Relaxed structures from a DFT study of a C dangling bond (backed by three Si) near the interface of nitrided SiO2 on the polar faces of 4H-SiC

They can include metastable forms and reference structures, such as a clean host or a free molecule. Learned potentials proposed many of the starting structures, and made any amorphous part.

A periodic cell (C83H2N13O62Si122, net moment 1 μB), relaxed in HSE06:
282
Lattice="11.0972 0 0 -0.4268 11.089 0 -0.4669 -0.38 26.8402" pbc="T T T"
C 7.988 0.708 0.558
C 2.029 2.061 0.729
C 3.284 7.296 0.693
C 0.201 7.95 0.696
C 10.126 2.932 0.825
C 6.33 6.52 0.763
N 5.003 1.379 0.947
N 8.368 8.789 0.91
N 5.401 9.569 0.889
N 10.54 10.971 0.921
N 7.091 3.609 0.991
N 4.191 4.284 0.986
C 1.186 5.062 1.014
N 9.234 5.826 1.031
N 2.446 10.25 0.963
Si 9.725 1.132 1.331
Si 5.021 7.858 1.3
Si 1.987 8.55 1.347
Si 10.041 9.29 1.315
Si 7.099 10.011 1.272
Si 1.574 0.324 1.377
Si 6.679 1.904 1.368
Si 3.757 2.59 1.382
Si 0.756 3.318 1.446
Si 2.945 5.521 1.411
Si 8.036 7.08 1.423
Si 4.135 10.76 1.383
Si 8.77 4.136 1.452
Si 5.838 4.779 1.451
Si -0.185 6.261 1.488
C 9.677 1.133 3.231
C 4.986 7.776 3.211
C 1.986 8.497 3.241
C 10.119 9.241 3.225
C 7.123 10.032 3.199
C 1.573 0.379 3.264
C 6.706 1.858 3.257
C 3.708 2.593 3.273
C 0.739 3.329 3.317
C 8.825 4.089 3.315
C 5.85 4.83 3.314
C 2.874 5.566 3.296
C -0.134 6.295 3.341
C 7.97 7.06 3.295
C 4.136 10.735 3.266
Si 6.271 0.142 3.891
Si 3.281 0.871 3.903
Si 0.293 1.6 3.901
Si 8.402 2.353 3.902
Si 5.422 3.091 3.909
Si 2.448 3.832 3.92
Si 10.541 4.562 3.934
Si 7.55 5.331 3.933
Si 4.577 6.065 3.911
Si 1.583 6.788 3.915
Si 9.678 7.544 3.922
Si 6.69 8.301 3.872
Si 3.703 9.007 3.875
Si 0.716 9.738 3.884
Si 8.831 10.487 3.859
C 6.27 0.139 5.789
C 3.284 0.875 5.794
C 0.294 1.606 5.788
C 8.406 2.352 5.792
C 5.427 3.095 5.795
C 2.443 3.837 5.802
C 10.543 4.57 5.811
C 7.551 5.327 5.811
C 4.573 6.065 5.797
C 1.582 6.792 5.803
C 9.68 7.54 5.804
C 6.688 8.285 5.777
C 3.704 9.005 5.78
C 0.721 9.736 5.779
C 8.83 10.481 5.762
Si 1.576 0.37 6.403
Si 9.683 1.11 6.399
Si 6.701 1.861 6.42
Si 3.722 2.602 6.414
Si 0.731 3.336 6.412
Si 8.827 4.086 6.41
Si 5.846 4.825 6.424
Si 2.87 5.565 6.417
Si -0.134 6.306 6.413
Si 7.971 7.052 6.423
Si 4.988 7.786 6.42
Si 2.002 8.514 6.425
Si 10.111 9.26 6.416
Si 7.122 10 6.41
Si 4.135 10.73 6.416
C 1.579 0.366 8.281
C 9.684 1.106 8.275
C 6.701 1.865 8.308
C 3.728 2.606 8.291
C 0.732 3.339 8.292
C 8.822 4.092 8.281
C 5.842 4.824 8.311
C 2.873 5.565 8.295
C -0.138 6.312 8.288
C 7.975 7.048 8.314
C 4.987 7.779 8.31
C 2.001 8.513 8.322
C 10.114 9.263 8.308
C 7.121 9.997 8.303
C 4.134 10.729 8.311
Si -0.121 -0.103 8.935
Si 7.981 0.632 8.933
Si 4.992 1.368 8.938
Si 2.031 2.08 8.885
Si 10.087 2.84 8.864
Si 7.126 3.595 8.935
Si 4.139 4.329 8.947
Si 1.159 5.099 8.888
Si 9.263 5.807 8.932
Si 6.267 6.549 8.944
Si 8.407 8.775 8.939
Si 5.415 9.497 8.945
Si 3.283 7.281 8.956
Si 0.287 8.024 8.951
Si 2.425 10.237 8.954
C 2.042 2.07 10.745
C 10.08 2.838 10.711
C 1.161 5.112 10.747
C -0.113 -0.093 10.837
C 7.983 0.637 10.828
C 4.988 1.369 10.831
C 7.134 3.601 10.827
C 9.267 5.804 10.832
C 6.271 6.548 10.838
C 8.41 8.783 10.831
C 5.409 9.486 10.844
C 4.143 4.332 10.854
C 3.275 7.273 10.86
C 0.274 8.02 10.857
C 2.418 10.232 10.863
Si 0.728 3.338 11.138
Si 9.705 1.147 11.432
Si 6.695 1.877 11.437
Si 8.861 4.067 11.434
Si 7.986 7.051 11.432
Si 7.114 10.003 11.45
Si 1.586 0.398 11.5
Si 3.7 2.603 11.459
Si 5.861 4.825 11.476
Si 2.84 5.543 11.488
Si -0.125 6.279 11.486
Si 4.981 7.754 11.491
Si 1.98 8.498 11.483
Si 10.114 9.284 11.472
Si 4.135 10.729 11.458
C 0.73 3.332 12.862
C 9.723 1.175 13.329
C 6.679 1.889 13.304
C 7.996 7.063 13.296
C 7.105 10.013 13.334
C 4.132 10.715 13.346
C 3.684 2.617 13.366
C 8.9 4.053 13.352
C 5.903 4.835 13.39
C 2.82 5.505 13.424
C -0.132 6.255 13.438
C 4.964 7.724 13.411
C 1.963 8.487 13.366
C 10.108 9.317 13.38
C 1.588 0.421 13.487
Si 6.251 0.166 13.938
Si 0.355 1.844 13.886
Si 8.403 2.36 13.92
Si 2.206 3.738 13.878
Si -0.377 4.385 13.89
Si 7.663 5.336 13.918
Si 3.679 8.986 13.922
Si 8.798 10.558 13.937
Si 3.331 0.893 13.999
Si 5.418 3.132 13.985
Si 9.675 7.587 13.952
Si 6.695 8.268 13.963
Si 4.548 5.963 14.052
Si 1.563 6.736 14.078
Si 0.715 9.747 14.062
C 0.73 3.302 15.175
H 6.71 8.265 15.442
O 7.961 5.462 15.529
O 3.482 8.944 15.544
O 3.639 0.976 15.621
O 8.385 2.192 15.558
O 8.546 10.741 15.571
N 6.296 0.417 15.679
N 5.372 3.109 15.746
O 4.548 5.675 15.691
N 9.506 7.785 15.664
N 0.735 9.432 15.806
N 1.63 6.801 15.856
Si 7.917 0.756 16.182
Si 5.055 1.471 16.283
H 0.714 3.274 16.262
Si 2.128 8.443 16.282
Si 8.991 6.329 16.425
Si 5.016 4.499 16.731
O 10.361 5.453 16.692
Si -0.616 8.783 16.691
Si 0.611 6.265 17.171
O 6.129 5.183 17.703
O 8.225 6.777 17.745
O 0.031 7.69 17.714
O 7.91 0.86 17.761
O 3.936 3.934 17.843
O 2.585 8.442 17.809
O 9.79 9.705 17.825
O 4.906 1.519 17.899
Si 6.886 6.346 18.524
O 1.16 5.664 18.597
O 5.972 7.668 18.717
O 0.285 0.667 18.831
Si 4.005 2.585 18.752
O 2.52 1.991 18.953
Si 10.023 10.482 19.217
Si 7.626 0.372 19.263
Si 2.469 8.861 19.347
O 6.035 10.33 19.321
O 2.074 10.427 19.375
Si 1.728 0.749 19.566
O 9.005 -0.256 19.772
Si 5.539 8.835 19.754
O 7.456 5.795 19.924
Si 0.688 6.38 20.017
O 3.947 8.775 19.98
O 7.42 1.718 20.126
O 10.151 6.204 20.114
O 1.43 7.843 20.075
O 4.623 2.775 20.224
O -0.369 9.837 20.567
Si 8.819 5.498 20.742
O 8.939 3.87 20.841
O 1.43 0.885 21.165
O 6.209 8.464 21.168
Si 7.927 2.694 21.323
O 1.198 5.673 21.386
Si 5.143 2.597 21.739
Si 0.224 10.701 21.83
O 6.558 3.375 21.879
O 5.468 1.061 22.165
O 8.585 6.091 22.216
O 7.656 10.389 22.171
O 8.647 1.825 22.487
Si 6.644 9.193 22.524
O 10.55 0.076 22.784
O 4.018 3.099 22.765
O 1.28 9.938 22.795
Si 8.99 0.33 23.007
Si 1.313 5.774 22.99
O 5.382 9.821 23.304
O 2.356 6.916 23.447
O 7.378 8.125 23.444
O 1.867 4.359 23.499
Si 7.761 6.571 23.497
Si 5.317 0.242 23.553
O 6.419 5.687 23.689
O -0.065 6.099 23.757
O 3.756 0.214 23.878
Si 3.203 3.657 24.032
Si 2.058 10.367 24.156
O 8.63 0.032 24.574
O 4.597 7.313 24.672
O 6.159 0.9 24.792
O 4.207 4.681 24.776
Si 5.304 5.861 24.832
O 8.674 6.472 24.806
Si 3.004 7.525 24.785
O 2.578 9.057 24.917
O 1.54 0.141 25.133
O 2.652 2.546 25.071
Si 10.174 6.035 25.124
O -0.045 2.143 25.228
O 8.3 2.387 25.367
Si 7.62 0.889 25.523
O 10.076 4.471 25.557
Si 1.439 1.659 25.69
Si 9.766 2.913 25.856
O 2.551 6.724 26.128
O -0.289 7.158 26.143
O 6.108 5.88 26.226

A periodic cell (C83H2N13O62Si122, charge -1), relaxed in HSE06:
282
Lattice="11.0972 0 0 -0.4268 11.089 0 -0.4669 -0.38 26.8402" pbc="T T T"
C 7.989 0.691 0.568
C 2.029 2.061 0.739
C 3.285 7.293 0.704
C 0.209 7.943 0.706
C 10.125 2.935 0.829
C 6.334 6.516 0.778
C 1.183 5.053 0.88
N 8.373 8.78 0.921
N 5.404 9.559 0.9
N 10.543 10.966 0.928
N 5.006 1.37 0.954
N 7.086 3.603 0.998
N 4.185 4.275 0.993
N 9.247 5.816 1.034
N 2.45 10.249 0.968
Si 9.735 1.137 1.332
Si 5.016 7.845 1.315
Si 1.988 8.543 1.346
Si 10.051 9.277 1.321
Si 7.103 9.998 1.28
Si 1.577 0.33 1.379
Si 6.678 1.9 1.371
Si 3.752 2.591 1.381
Si 0.773 3.394 1.425
Si 8.776 4.135 1.449
Si 2.861 5.494 1.386
Si 8.054 7.063 1.427
Si 4.136 10.754 1.387
Si 5.823 4.771 1.452
Si -0.113 6.2 1.464
C 9.68 1.127 3.236
C 4.991 7.77 3.226
C 1.99 8.491 3.247
C 10.122 9.236 3.234
C 7.126 10.024 3.209
C 1.575 0.373 3.272
C 6.708 1.851 3.263
C 3.71 2.587 3.28
C 0.738 3.314 3.319
C 8.827 4.083 3.32
C 5.852 4.825 3.321
C 2.885 5.562 3.298
C -0.133 6.291 3.34
C 7.975 7.053 3.302
C 4.139 10.728 3.274
Si 6.273 0.136 3.891
Si 3.282 0.868 3.903
Si 0.298 1.602 3.897
Si 8.406 2.35 3.9
Si 5.421 3.087 3.907
Si 2.443 3.833 3.91
Si 10.552 4.558 3.926
Si 7.554 5.324 3.931
Si 4.571 6.056 3.91
Si 1.586 6.772 3.906
Si 9.689 7.53 3.917
Si 6.695 8.292 3.874
Si 3.704 8.999 3.876
Si 0.72 9.732 3.883
Si 8.836 10.482 3.858
C 6.272 0.134 5.795
C 3.286 0.869 5.8
C 0.296 1.598 5.795
C 8.409 2.346 5.797
C 5.43 3.09 5.8
C 2.445 3.831 5.805
C 10.545 4.564 5.814
C 7.554 5.321 5.815
C 4.579 6.06 5.805
C 1.585 6.786 5.807
C 9.682 7.536 5.809
C 6.691 8.28 5.785
C 3.707 9 5.787
C 0.724 9.73 5.785
C 8.832 10.476 5.768
Si 1.577 0.364 6.401
Si 9.687 1.105 6.397
Si 6.704 1.857 6.418
Si 3.723 2.599 6.41
Si 0.733 3.331 6.405
Si 8.832 4.081 6.406
Si 5.848 4.821 6.421
Si 2.873 5.559 6.412
Si -0.131 6.3 6.407
Si 7.975 7.047 6.421
Si 4.991 7.779 6.419
Si 2.004 8.506 6.422
Si 10.114 9.254 6.413
Si 7.125 9.995 6.409
Si 4.137 10.725 6.414
C 1.582 0.361 8.285
C 9.686 1.101 8.28
C 6.703 1.86 8.312
C 3.731 2.601 8.294
C 0.734 3.334 8.295
C 8.824 4.087 8.284
C 5.845 4.819 8.316
C 2.876 5.56 8.298
C -0.136 6.307 8.291
C 7.977 7.043 8.318
C 4.989 7.775 8.316
C 2.003 8.508 8.326
C 10.116 9.259 8.312
C 7.123 9.992 8.307
C 4.136 10.724 8.316
Si -0.119 -0.107 8.933
Si 7.983 0.627 8.932
Si 4.994 1.364 8.936
Si 2.033 2.076 8.883
Si 10.09 2.836 8.862
Si 7.128 3.591 8.933
Si 4.141 4.325 8.945
Si 1.161 5.094 8.885
Si 9.266 5.803 8.929
Si 6.269 6.544 8.943
Si 0.289 8.019 8.949
Si 8.409 8.77 8.938
Si 5.417 9.493 8.945
Si 3.285 7.276 8.954
Si 2.427 10.232 8.952
C 2.044 2.066 10.747
C 10.082 2.835 10.714
C 1.163 5.108 10.75
C -0.111 -0.097 10.84
C 7.985 0.633 10.832
C 4.989 1.365 10.834
C 7.136 3.597 10.83
C 9.27 5.8 10.834
C 6.272 6.544 10.841
C 8.411 8.779 10.834
C 5.41 9.483 10.848
C 4.144 4.328 10.858
C 3.277 7.269 10.864
C 0.276 8.017 10.861
C 2.42 10.227 10.867
Si 0.73 3.334 11.137
Si 9.706 1.144 11.431
Si 6.697 1.873 11.436
Si 8.863 4.063 11.432
Si 7.988 7.047 11.431
Si 7.116 9.999 11.45
Si 1.588 0.395 11.498
Si 3.702 2.6 11.458
Si 5.863 4.822 11.476
Si 2.842 5.54 11.487
Si -0.123 6.276 11.484
Si 4.983 7.75 11.49
Si 1.982 8.494 11.482
Si 10.115 9.281 11.471
Si 4.137 10.726 11.458
C 0.732 3.329 12.862
C 9.725 1.172 13.331
C 6.68 1.886 13.307
C 7.997 7.06 13.297
C 7.106 10.011 13.337
C 4.133 10.713 13.35
C 3.685 2.614 13.369
C 8.902 4.05 13.352
C 5.905 4.833 13.393
C 2.822 5.502 13.428
C -0.131 6.252 13.441
C 4.965 7.721 13.413
C 1.964 8.484 13.369
C 10.109 9.314 13.382
C 1.589 0.418 13.489
Si 6.251 0.163 13.939
Si 0.356 1.841 13.885
Si 8.404 2.358 13.918
Si 2.207 3.736 13.878
Si -0.375 4.382 13.889
Si 7.666 5.333 13.918
Si 3.68 8.983 13.923
Si 8.799 10.556 13.938
Si 3.332 0.89 14
Si 5.419 3.129 13.986
Si 9.676 7.584 13.951
Si 6.697 8.265 13.963
Si 4.55 5.961 14.053
Si 1.564 6.733 14.081
Si 0.715 9.745 14.06
C 0.73 3.3 15.175
H 6.713 8.261 15.443
O 7.967 5.457 15.531
O 3.483 8.942 15.546
O 3.639 0.975 15.624
O 8.386 2.193 15.557
O 8.544 10.742 15.573
N 6.296 0.417 15.682
N 5.373 3.108 15.749
O 4.551 5.675 15.694
N 9.509 7.782 15.664
N 0.735 9.432 15.806
N 1.63 6.8 15.861
Si 7.917 0.759 16.183
Si 5.054 1.472 16.286
H 0.713 3.272 16.263
Si 2.126 8.444 16.281
Si 8.995 6.327 16.426
Si 5.019 4.499 16.733
O 10.364 5.453 16.702
Si -0.616 8.782 16.689
Si 0.612 6.267 17.181
O 6.131 5.183 17.707
O 8.225 6.778 17.742
O 0.03 7.694 17.716
O 7.911 0.872 17.76
O 3.936 3.936 17.843
O 2.578 8.451 17.809
O 9.789 9.707 17.82
O 4.902 1.521 17.901
Si 6.887 6.352 18.525
O 1.16 5.672 18.61
O 5.97 7.676 18.698
O 0.284 0.669 18.819
Si 4.003 2.588 18.756
O 2.516 1.997 18.951
Si 10.022 10.485 19.213
Si 7.625 0.384 19.264
Si 2.465 8.87 19.348
O 6.032 10.342 19.306
O 2.074 10.437 19.377
Si 1.721 0.755 19.567
Si 5.538 8.844 19.737
O 9.003 -0.254 19.763
O 7.455 5.811 19.927
Si 0.685 6.389 20.033
O 3.947 8.784 19.966
O 7.426 1.731 20.124
O 10.146 6.214 20.113
O 1.428 7.853 20.075
O 4.619 2.779 20.226
O -0.369 9.843 20.559
O 8.934 3.885 20.847
Si 8.816 5.514 20.756
O 6.212 8.47 21.143
O 1.412 0.895 21.16
Si 7.923 2.707 21.331
O 1.19 5.692 21.403
Si 5.139 2.613 21.748
Si 0.211 10.709 21.833
O 6.553 3.396 21.867
O 7.623 10.414 22.148
O 5.479 1.081 22.168
O 8.587 6.117 22.222
O 8.634 1.833 22.492
Si 6.622 9.207 22.505
O 10.523 0.076 22.767
O 4.015 3.113 22.767
O 1.266 9.954 22.796
Si 8.965 0.332 23.008
Si 1.311 5.791 23.014
O 5.344 9.825 23.263
O 7.356 8.149 23.425
Si 5.305 0.249 23.548
O 1.879 4.374 23.493
Si 7.772 6.604 23.514
O 2.353 6.94 23.451
O 6.446 5.697 23.707
O 3.739 0.243 23.846
O -0.062 6.104 23.779
Si 3.205 3.669 24.045
Si 2.05 10.393 24.158
O 8.606 -0.002 24.562
O 4.608 7.324 24.638
O 6.15 0.868 24.798
O 4.222 4.692 24.771
Si 5.313 5.876 24.836
O 8.695 6.581 24.808
Si 3.017 7.549 24.785
O 2.6 9.087 24.9
O 1.534 0.166 25.13
O 2.657 2.55 25.067
Si 10.164 6.035 25.148
O -0.048 2.164 25.229
O 8.295 2.34 25.373
O 9.905 4.46 25.435
Si 7.613 0.857 25.537
Si 1.432 1.686 25.709
Si 9.751 2.919 25.858
O 2.582 6.763 26.129
O -0.294 7.177 26.147
O 6.104 5.902 26.232

A periodic cell (C83H2N13O62Si122, charge +1), relaxed in HSE06:
282
Lattice="11.0972 0 0 -0.4268 11.089 0 -0.4669 -0.38 26.8402" pbc="T T T"
C 7.989 0.723 0.55
C 2.031 2.061 0.721
C 6.327 6.522 0.748
C 3.28 7.3 0.673
C 0.195 7.952 0.687
C 10.13 2.931 0.831
N 5 1.381 0.941
N 8.362 8.793 0.902
N 5.397 9.577 0.877
N 10.536 10.971 0.916
N 7.093 3.611 0.985
N 4.195 4.285 0.978
N 9.223 5.828 1.035
N 2.44 10.248 0.957
C 1.191 5.061 1.156
Si 9.717 1.125 1.331
Si 5.023 7.868 1.281
Si 1.981 8.554 1.344
Si 10.03 9.296 1.314
Si 7.095 10.021 1.261
Si 1.568 0.317 1.372
Si 6.678 1.904 1.364
Si 3.758 2.584 1.381
Si 5.849 4.784 1.443
Si 3.002 5.533 1.393
Si 8.021 7.091 1.42
Si 4.131 10.762 1.377
Si 0.749 3.264 1.458
Si 8.763 4.134 1.455
Si -0.234 6.295 1.506
C 9.668 1.134 3.227
C 4.973 7.778 3.193
C 1.977 8.499 3.234
C 10.109 9.244 3.22
C 7.113 10.036 3.189
C 1.565 0.382 3.256
C 6.697 1.861 3.25
C 3.701 2.596 3.266
C 0.732 3.342 3.326
C 8.816 4.09 3.313
C 5.84 4.831 3.303
C 2.831 5.558 3.283
C 7.957 7.065 3.288
C 4.128 10.737 3.257
C -0.143 6.297 3.352
Si 6.262 0.145 3.889
Si 3.275 0.871 3.903
Si 0.278 1.586 3.902
Si 8.391 2.353 3.905
Si 5.416 3.091 3.909
Si 2.445 3.822 3.929
Si 10.521 4.565 3.946
Si 7.54 5.335 3.934
Si 4.579 6.074 3.897
Si 1.567 6.803 3.925
Si 9.656 7.558 3.927
Si 6.679 8.307 3.869
Si 3.694 9.012 3.872
Si 0.706 9.742 3.885
Si 8.819 10.489 3.86
C 6.261 0.142 5.783
C 3.276 0.878 5.789
C 0.286 1.611 5.782
C 8.397 2.355 5.789
C 5.418 3.096 5.789
C 2.434 3.839 5.8
C 10.533 4.573 5.812
C 7.54 5.329 5.806
C 4.556 6.066 5.779
C 1.572 6.795 5.802
C 9.67 7.542 5.801
C 6.676 8.287 5.769
C 3.694 9.009 5.772
C 0.712 9.74 5.774
C 8.82 10.483 5.758
Si 1.57 0.373 6.404
Si 9.671 1.113 6.401
Si 6.692 1.862 6.423
Si 3.716 2.602 6.418
Si 0.721 3.338 6.418
Si 8.814 4.087 6.415
Si 5.835 4.825 6.422
Si 2.859 5.567 6.422
Si -0.145 6.31 6.42
Si 7.958 7.055 6.426
Si 4.976 7.791 6.417
Si 1.994 8.52 6.429
Si 10.103 9.265 6.42
Si 7.112 10.003 6.412
Si 4.128 10.733 6.417
C 1.571 0.369 8.276
C 9.677 1.108 8.272
C 6.692 1.867 8.304
C 3.72 2.608 8.287
C 0.723 3.341 8.289
C 8.813 4.094 8.279
C 5.832 4.827 8.304
C 2.865 5.567 8.291
C -0.147 6.314 8.287
C 7.967 7.05 8.31
C 4.977 7.78 8.303
C 1.992 8.516 8.318
C 10.106 9.266 8.305
C 7.113 9.999 8.298
C 4.126 10.731 8.307
Si -0.129 -0.1 8.938
Si 7.972 0.634 8.935
Si 4.984 1.37 8.94
Si 2.023 2.082 8.888
Si 10.079 2.842 8.867
Si 7.116 3.598 8.936
Si 1.151 5.101 8.891
Si 9.254 5.81 8.936
Si 6.258 6.551 8.945
Si 8.399 8.778 8.941
Si 5.407 9.499 8.945
Si 4.131 4.331 8.95
Si 3.275 7.284 8.958
Si 0.279 8.027 8.955
Si 2.417 10.24 8.956
C 2.035 2.072 10.743
C 10.073 2.84 10.71
C 1.155 5.114 10.746
C -0.12 -0.091 10.835
C 7.977 0.639 10.825
C 4.981 1.371 10.828
C 7.126 3.603 10.824
C 9.261 5.806 10.831
C 6.263 6.55 10.834
C 8.403 8.785 10.828
C 5.402 9.488 10.839
C 4.136 4.334 10.852
C 3.268 7.275 10.857
C 0.268 8.023 10.855
C 2.411 10.234 10.86
Si 0.721 3.34 11.141
Si 9.698 1.149 11.435
Si 6.689 1.879 11.438
Si 8.854 4.069 11.438
Si 7.979 7.053 11.435
Si 1.579 0.4 11.504
Si 3.693 2.606 11.461
Si 5.854 4.827 11.479
Si 2.834 5.545 11.491
Si -0.131 6.281 11.49
Si 4.974 7.756 11.492
Si 1.973 8.5 11.485
Si 10.107 9.286 11.475
Si 7.108 10.005 11.451
Si 4.128 10.731 11.459
C 0.724 3.334 12.862
C 9.717 1.176 13.329
C 6.674 1.891 13.303
C 7.99 7.065 13.295
C 7.099 10.015 13.332
C 4.127 10.718 13.344
C 3.678 2.619 13.365
C 8.894 4.054 13.352
C 5.898 4.837 13.388
C 2.815 5.507 13.423
C -0.137 6.257 13.438
C 4.958 7.726 13.409
C 1.958 8.49 13.364
C 10.104 9.318 13.379
C 1.582 0.423 13.485
Si 6.246 0.167 13.938
Si 0.349 1.845 13.887
Si 8.397 2.361 13.923
Si 2.2 3.74 13.879
Si -0.382 4.387 13.893
Si 7.658 5.338 13.92
Si 3.674 8.988 13.922
Si 8.793 10.558 13.938
Si 3.326 0.895 14.001
Si 5.413 3.134 13.987
Si 9.67 7.589 13.954
Si 6.69 8.27 13.963
Si 4.543 5.965 14.053
Si 1.559 6.74 14.079
Si 0.71 9.748 14.065
C 0.725 3.303 15.175
H 6.704 8.267 15.443
O 7.96 5.463 15.529
O 3.478 8.95 15.542
O 3.636 0.978 15.621
O 8.381 2.188 15.56
O 8.543 10.738 15.569
N 6.293 0.416 15.678
N 5.369 3.11 15.745
O 4.544 5.675 15.691
N 9.503 7.786 15.665
N 0.731 9.434 15.807
N 1.633 6.807 15.853
Si 7.914 0.751 16.184
Si 5.053 1.472 16.284
H 0.709 3.274 16.262
Si 2.127 8.449 16.286
Si 8.993 6.327 16.425
Si 5.017 4.501 16.732
O 10.365 5.453 16.683
Si -0.619 8.782 16.694
Si 0.614 6.264 17.165
O 6.131 5.187 17.7
O 0.035 7.688 17.713
O 7.908 0.843 17.763
O 3.942 3.935 17.847
O 8.234 6.77 17.751
O 2.588 8.454 17.811
O 9.787 9.699 17.832
O 4.912 1.518 17.899
Si 6.895 6.338 18.529
O 1.169 5.661 18.587
O 5.992 7.663 18.745
O 0.309 0.653 18.826
Si 4.016 2.586 18.755
O 2.533 1.993 18.965
Si 10.035 10.479 19.22
Si 7.638 0.365 19.27
Si 2.484 8.859 19.355
O 6.054 10.318 19.354
O 2.099 10.427 19.402
Si 1.745 0.746 19.571
O 9.026 -0.239 19.785
Si 5.554 8.824 19.783
O 7.466 5.772 19.923
Si 0.699 6.377 20.004
O 3.96 8.759 19.992
O 7.425 1.715 20.128
O 10.163 6.199 20.11
O 1.442 7.837 20.076
O 4.643 2.775 20.226
O -0.358 9.833 20.573
Si 8.835 5.486 20.733
O 8.961 3.86 20.845
O 1.436 0.889 21.169
O 6.212 8.454 21.208
Si 7.947 2.685 21.32
O 1.209 5.66 21.374
Si 5.167 2.582 21.735
Si 0.243 10.697 21.829
O 6.58 3.358 21.894
O 5.479 1.041 22.16
O 8.6 6.083 22.209
O 7.698 10.361 22.196
O 8.673 1.813 22.482
Si 6.677 9.176 22.557
O 10.583 0.065 22.807
O 4.045 3.08 22.774
O 1.311 9.936 22.789
Si 9.023 0.325 23.009
Si 1.332 5.759 22.97
O 2.369 6.904 23.437
O 5.433 9.824 23.355
O 1.884 4.347 23.489
Si 7.774 6.541 23.491
O 7.413 8.103 23.48
Si 5.344 0.244 23.559
O 6.415 5.68 23.676
O -0.044 6.078 23.756
O 3.786 0.202 23.904
Si 3.221 3.647 24.022
Si 2.079 10.36 24.151
O 8.658 0.069 24.586
O 4.599 7.307 24.697
O 6.179 0.945 24.785
O 4.21 4.678 24.784
Si 5.31 5.854 24.824
O 8.681 6.355 24.803
Si 3.005 7.517 24.774
O 2.577 9.044 24.924
O 1.558 0.133 25.133
O 2.663 2.549 25.079
Si 10.205 6.031 25.121
O -0.034 2.139 25.223
O 8.325 2.439 25.371
Si 7.637 0.929 25.509
Si 1.452 1.65 25.672
O 10.23 4.493 25.69
Si 9.8 2.923 25.865
O 2.53 6.71 26.118
O -0.298 7.184 26.132
O 6.121 5.869 26.219
